Relaxed structures: P6222 TaGe2(10-10) on Fm-3m Pd(100)

2 cells of TaGe2(10-10) on 9 of Pd(100), with [1-213] along [011]; the film is strained by +4.3% and −1.6% in the plane and −0.4% along its normal. The learned potential PET-MAD placed the film on the substrate, for up to three pairs of terminations. DFT then relaxed up to 6 Å on each side of the interface, with the rest of the substrate held and the rest of the film rigid, and the same atoms of each slab alone.

The interface (36 Ge, 54 Pd and 18 Ta atoms), relaxed in r2SCAN+rVV10:
108
Lattice="-8.2673 0 0 -2.7557 -8.2673 0 0 0 38.4" pbc="T T F"
Pd -9.643 -6.889 7.659
Pd -6.887 -6.889 7.659
Pd -4.132 -6.889 7.659
Pd -9.643 -4.133 7.659
Pd -6.887 -4.133 7.659
Pd -4.132 -4.133 7.659
Pd -6.888 -1.377 7.659
Pd -4.132 -1.377 7.659
Pd -1.376 -1.377 7.659
Pd -8.266 -5.511 9.578
Pd -5.511 -5.511 9.578
Pd -2.755 -5.511 9.578
Pd -8.266 -2.756 9.578
Pd -5.511 -2.756 9.578
Pd -2.755 -2.756 9.578
Pd -8.266 0 9.578
Pd -5.51 0 9.578
Pd -2.755 0 9.578
Pd -9.644 -6.888 11.51
Pd -6.888 -6.888 11.51
Pd -4.132 -6.888 11.51
Pd -9.644 -4.133 11.51
Pd -6.888 -4.133 11.51
Pd -4.132 -4.133 11.51
Pd -6.888 -1.377 11.51
Pd -4.132 -1.377 11.51
Pd -1.377 -1.377 11.51
Pd -8.258 -8.253 13.428
Pd -5.516 -8.24 13.415
Pd -8.264 -2.751 13.446
Pd -5.506 -2.779 13.416
Pd -2.764 -2.767 13.427
Pd -0.001 -0.002 13.446
Pd -8.256 -5.495 13.473
Pd -5.51 -5.509 13.481
Pd -2.765 -5.525 13.473
Pd -4.134 -1.377 15.296
Pd -9.585 -6.933 15.378
Pd -4.184 -6.945 15.409
Pd -6.836 -4.073 15.409
Pd -1.438 -4.087 15.376
Pd -6.846 -1.383 15.363
Pd -1.421 -1.368 15.358
Pd -6.896 -6.897 15.475
Pd -4.125 -4.121 15.477
Pd -2.743 -5.734 17.253
Pd -8.28 -5.285 17.25
Pd -8.502 -2.652 17.354
Pd -5.368 -2.557 17.364
Pd -2.896 -0.195 17.358
Pd -8.038 -0.101 17.36
Pd -5.512 -5.507 17.53
Pd -8.193 -7.848 17.943
Pd -2.828 -3.172 17.956
Ta -4.077 -7.415 19.036
Ta -6.957 -3.597 19.035
Ge -2.65 -1.438 19.534
Ge -5.631 -1.304 19.534
Ge -8.191 -5.863 19.569
Ge -2.844 -5.151 19.571
Ge -8.273 -1.372 19.858
Ge -5.518 -5.506 20.197
Ta -6.694 -7.867 20.992
Ta -9.892 -7.311 20.981
Ta -9.41 -3.698 20.98
Ta -4.342 -3.143 20.991
Ge -4.139 -7.594 21.805
Ge -6.896 -3.416 21.804
Ge -8.066 -5.787 22.387
Ge -2.971 -5.223 22.387
Ge -2.529 -1.668 22.364
Ge -5.752 -1.075 22.364
Ta -5.518 -5.505 23.181
Ta -8.274 -1.371 23.198
Ge -6.685 -7.932 23.789
Ge -9.864 -7.215 23.794
Ge -9.44 -3.794 23.793
Ge -4.352 -3.078 23.79
Ge -4.141 -7.572 24.522
Ge -6.897 -3.438 24.522
Ta -8.051 -5.841 25.238
Ta -2.986 -5.169 25.239
Ta -2.539 -1.707 25.238
Ta -5.741 -1.035 25.239
Ge -5.517 -5.505 26.036
Ge -8.273 -1.371 26.036
Ge -6.687 -7.882 26.663
Ge -9.855 -7.263 26.669
Ge -9.442 -3.748 26.663
Ge -4.343 -3.13 26.669
Ta -4.14 -7.569 27.353
Ta -6.896 -3.435 27.353
Ge -8.032 -5.863 28.061
Ge -2.997 -5.15 28.059
Ge -2.52 -1.729 28.061
Ge -5.752 -1.017 28.059
Ge -5.515 -5.509 28.922
Ge -8.271 -1.376 28.922
Ta -6.607 -7.931 29.434
Ta -9.937 -7.22 29.436
Ta -9.362 -3.798 29.434
Ta -4.425 -3.086 29.436
Ge -4.134 -7.58 30.254
Ge -6.89 -3.446 30.254
Ge -7.883 -5.981 30.795
Ge -3.137 -5.037 30.789
Ge -2.372 -1.848 30.795
Ge -5.893 -0.904 30.789

The strained slab of P6222 TaGe2(10-10) alone (36 Ge and 18 Ta atoms), relaxed in r2SCAN+rVV10:
54
Lattice="-8.2673 0 0 -2.7557 -8.2673 0 0 0 25.6" pbc="T T F"
Ta -4.144 -7.566 7.036
Ta -6.899 -3.432 7.036
Ge -8.264 -5.671 7.114
Ge -2.778 -5.327 7.113
Ge -2.752 -1.538 7.114
Ge -5.534 -1.194 7.113
Ge -5.521 -5.499 7.974
Ge -8.277 -1.365 7.974
Ta -6.694 -7.86 8.721
Ta -9.86 -7.271 8.722
Ta -9.45 -3.727 8.721
Ta -4.348 -3.137 8.722
Ge -4.144 -7.565 9.627
Ge -6.899 -3.432 9.627
Ge -8.066 -5.784 10.078
Ge -2.977 -5.213 10.077
Ge -2.555 -1.65 10.078
Ge -5.733 -1.079 10.077
Ta -5.522 -5.498 10.919
Ta -8.278 -1.364 10.919
Ge -6.701 -7.92 11.543
Ge -9.855 -7.209 11.545
Ge -9.457 -3.787 11.543
Ge -4.343 -3.075 11.545
Ge -4.145 -7.565 12.284
Ge -6.901 -3.431 12.284
Ta -8.055 -5.834 13.001
Ta -2.99 -5.162 13.002
Ta -2.543 -1.7 13.001
Ta -5.745 -1.028 13.002
Ge -5.521 -5.497 13.798
Ge -8.277 -1.364 13.798
Ge -6.691 -7.875 14.425
Ge -9.859 -7.256 14.431
Ge -9.447 -3.741 14.425
Ge -4.347 -3.123 14.431
Ta -4.144 -7.562 15.115
Ta -6.9 -3.428 15.115
Ge -8.036 -5.856 15.824
Ge -3.001 -5.143 15.822
Ge -2.524 -1.722 15.824
Ge -5.756 -1.01 15.822
Ge -5.519 -5.502 16.685
Ge -8.275 -1.369 16.685
Ta -6.611 -7.925 17.196
Ta -9.941 -7.213 17.198
Ta -9.367 -3.791 17.196
Ta -4.429 -3.079 17.198
Ge -4.138 -7.573 18.017
Ge -6.894 -3.439 18.017
Ge -7.887 -5.974 18.557
Ge -3.141 -5.03 18.552
Ge -2.376 -1.841 18.557
Ge -5.897 -0.897 18.552

The interface (36 Ge, 54 Pd and 18 Ta atoms), relaxed in r2SCAN+rVV10:
108
Lattice="-8.2673 0 0 -2.7557 -8.2673 0 0 0 36" pbc="T T F"
Pd -9.643 -6.889 6.529
Pd -6.887 -6.889 6.529
Pd -4.132 -6.889 6.529
Pd -9.643 -4.133 6.529
Pd -6.887 -4.133 6.529
Pd -4.132 -4.133 6.529
Pd -6.888 -1.377 6.529
Pd -4.132 -1.377 6.529
Pd -1.376 -1.377 6.529
Pd -8.266 -5.511 8.448
Pd -5.511 -5.511 8.448
Pd -2.755 -5.511 8.448
Pd -8.266 -2.756 8.448
Pd -5.511 -2.756 8.448
Pd -2.755 -2.756 8.448
Pd -8.266 0 8.448
Pd -5.51 0 8.448
Pd -2.755 0 8.448
Pd -9.644 -6.888 10.38
Pd -6.888 -6.888 10.38
Pd -4.132 -6.888 10.38
Pd -9.644 -4.133 10.38
Pd -6.888 -4.133 10.38
Pd -4.132 -4.133 10.38
Pd -6.888 -1.377 10.38
Pd -4.132 -1.377 10.38
Pd -1.377 -1.377 10.38
Pd -8.264 -5.495 12.301
Pd -5.511 -5.505 12.309
Pd -2.756 -5.513 12.301
Pd -8.26 -2.751 12.32
Pd -5.52 -2.776 12.317
Pd -2.756 -2.769 12.31
Pd -8.26 -0.01 12.314
Pd -5.515 -0.023 12.307
Pd -2.75 -0.009 12.31
Pd -6.903 -6.906 14.205
Pd -4.122 -6.889 14.232
Pd -9.63 -6.85 14.225
Pd -4.138 -1.466 14.235
Pd -6.899 -4.134 14.299
Pd -4.121 -4.148 14.281
Pd -1.391 -4.095 14.267
Pd -6.881 -1.403 14.293
Pd -1.375 -1.421 14.256
Pd -2.796 -0.112 16.095
Pd -10.977 -8.153 16.184
Pd -8.201 -8.218 16.225
Pd -5.558 -5.7 16.237
Pd -2.709 -5.452 16.249
Pd -8.312 -5.557 16.274
Pd -5.382 -2.823 16.346
Pd -8.41 -2.747 16.365
Pd -2.751 -2.534 17.596
Ge -6.836 -1.237 17.629
Ge -6.936 -4.287 17.756
Ge -4.168 -4.621 17.88
Ge -1.443 -0.34 17.997
Ge -9.626 -4.654 18.285
Ge -4.195 -0.438 18.331
Ta -2.653 -6.918 19.293
Ta -5.663 -6.414 19.289
Ta -5.356 -2.781 19.385
Ta -8.495 -2.334 19.375
Ge -8.291 -6.686 19.906
Ge -2.792 -2.556 20.123
Ge -6.726 -0.725 20.629
Ge -3.934 -4.906 20.701
Ge -7.119 -4.362 20.667
Ge -1.632 -0.206 20.733
Ta -9.656 -4.605 21.42
Ta -4.19 -0.509 21.433
Ge -2.557 -7.021 22.093
Ge -5.771 -6.352 22.094
Ge -5.343 -2.881 22.129
Ge -8.489 -2.227 22.119
Ge -8.297 -6.687 22.771
Ge -2.782 -2.557 22.847
Ta -3.94 -4.957 23.535
Ta -7.142 -4.285 23.536
Ta -6.695 -0.823 23.535
Ta -1.63 -0.152 23.536
Ge -9.673 -4.619 24.294
Ge -4.161 -0.485 24.294
Ge -2.591 -7.009 24.964
Ge -5.732 -6.365 24.969
Ge -5.346 -2.875 24.964
Ge -8.488 -2.232 24.969
Ta -8.298 -6.687 25.686
Ta -2.786 -2.553 25.686
Ge -3.937 -4.954 26.421
Ge -7.14 -4.292 26.424
Ge -6.693 -0.821 26.421
Ge -1.628 -0.158 26.424
Ge -9.673 -4.621 26.952
Ge -4.162 -0.487 26.952
Ta -2.544 -6.996 27.758
Ta -5.776 -6.38 27.763
Ta -5.3 -2.862 27.758
Ta -8.531 -2.246 27.763
Ge -8.294 -6.692 28.689
Ge -2.782 -2.558 28.689
Ge -4.353 -8.136 29.374
Ge -3.961 -5.251 29.378
Ge -7.108 -4.003 29.374
Ge -6.717 -1.117 29.378
Ta -9.673 -4.624 29.536
Ta -4.162 -0.49 29.536

The strained slab of P6222 TaGe2(10-10) alone (36 Ge and 18 Ta atoms), relaxed in r2SCAN+rVV10:
54
Lattice="-8.2673 0 0 -2.7557 -8.2673 0 0 0 25.6" pbc="T T F"
Ge -4.178 -4.764 6.945
Ge -6.912 -4.545 6.943
Ge -6.933 -0.63 6.944
Ge -1.4 -0.412 6.944
Ge -9.678 -4.655 7.617
Ge -4.167 -0.522 7.617
Ta -2.631 -6.93 8.402
Ta -5.704 -6.512 8.403
Ta -5.386 -2.797 8.402
Ta -8.46 -2.379 8.403
Ge -8.302 -6.723 8.977
Ge -2.79 -2.589 8.977
Ge -3.942 -4.903 9.718
Ge -7.148 -4.409 9.716
Ge -6.697 -0.769 9.717
Ge -1.637 -0.275 9.716
Ta -9.678 -4.655 10.565
Ta -4.167 -0.521 10.565
Ge -2.58 -7.06 11.171
Ge -5.753 -6.385 11.172
Ge -5.336 -2.927 11.171
Ge -8.508 -2.251 11.172
Ge -8.3 -6.722 11.848
Ge -2.788 -2.588 11.848
Ta -3.943 -4.992 12.615
Ta -7.145 -4.32 12.615
Ta -6.698 -0.858 12.615
Ta -1.633 -0.186 12.615
Ge -9.676 -4.654 13.373
Ge -4.164 -0.52 13.373
Ge -2.594 -7.043 14.044
Ge -5.735 -6.4 14.049
Ge -5.349 -2.909 14.044
Ge -8.491 -2.266 14.049
Ta -8.301 -6.721 14.766
Ta -2.789 -2.588 14.766
Ge -3.94 -4.989 15.501
Ge -7.143 -4.326 15.503
Ge -6.696 -0.855 15.501
Ge -1.631 -0.192 15.503
Ge -9.676 -4.655 16.031
Ge -4.165 -0.522 16.031
Ta -2.547 -7.031 16.837
Ta -5.779 -6.414 16.842
Ta -5.303 -2.897 16.837
Ta -8.534 -2.281 16.842
Ge -8.297 -6.727 17.768
Ge -2.786 -2.593 17.768
Ge -4.356 -8.171 18.454
Ge -3.964 -5.285 18.458
Ge -7.111 -4.037 18.454
Ge -6.72 -1.151 18.458
Ta -9.676 -4.658 18.616
Ta -4.165 -0.525 18.616
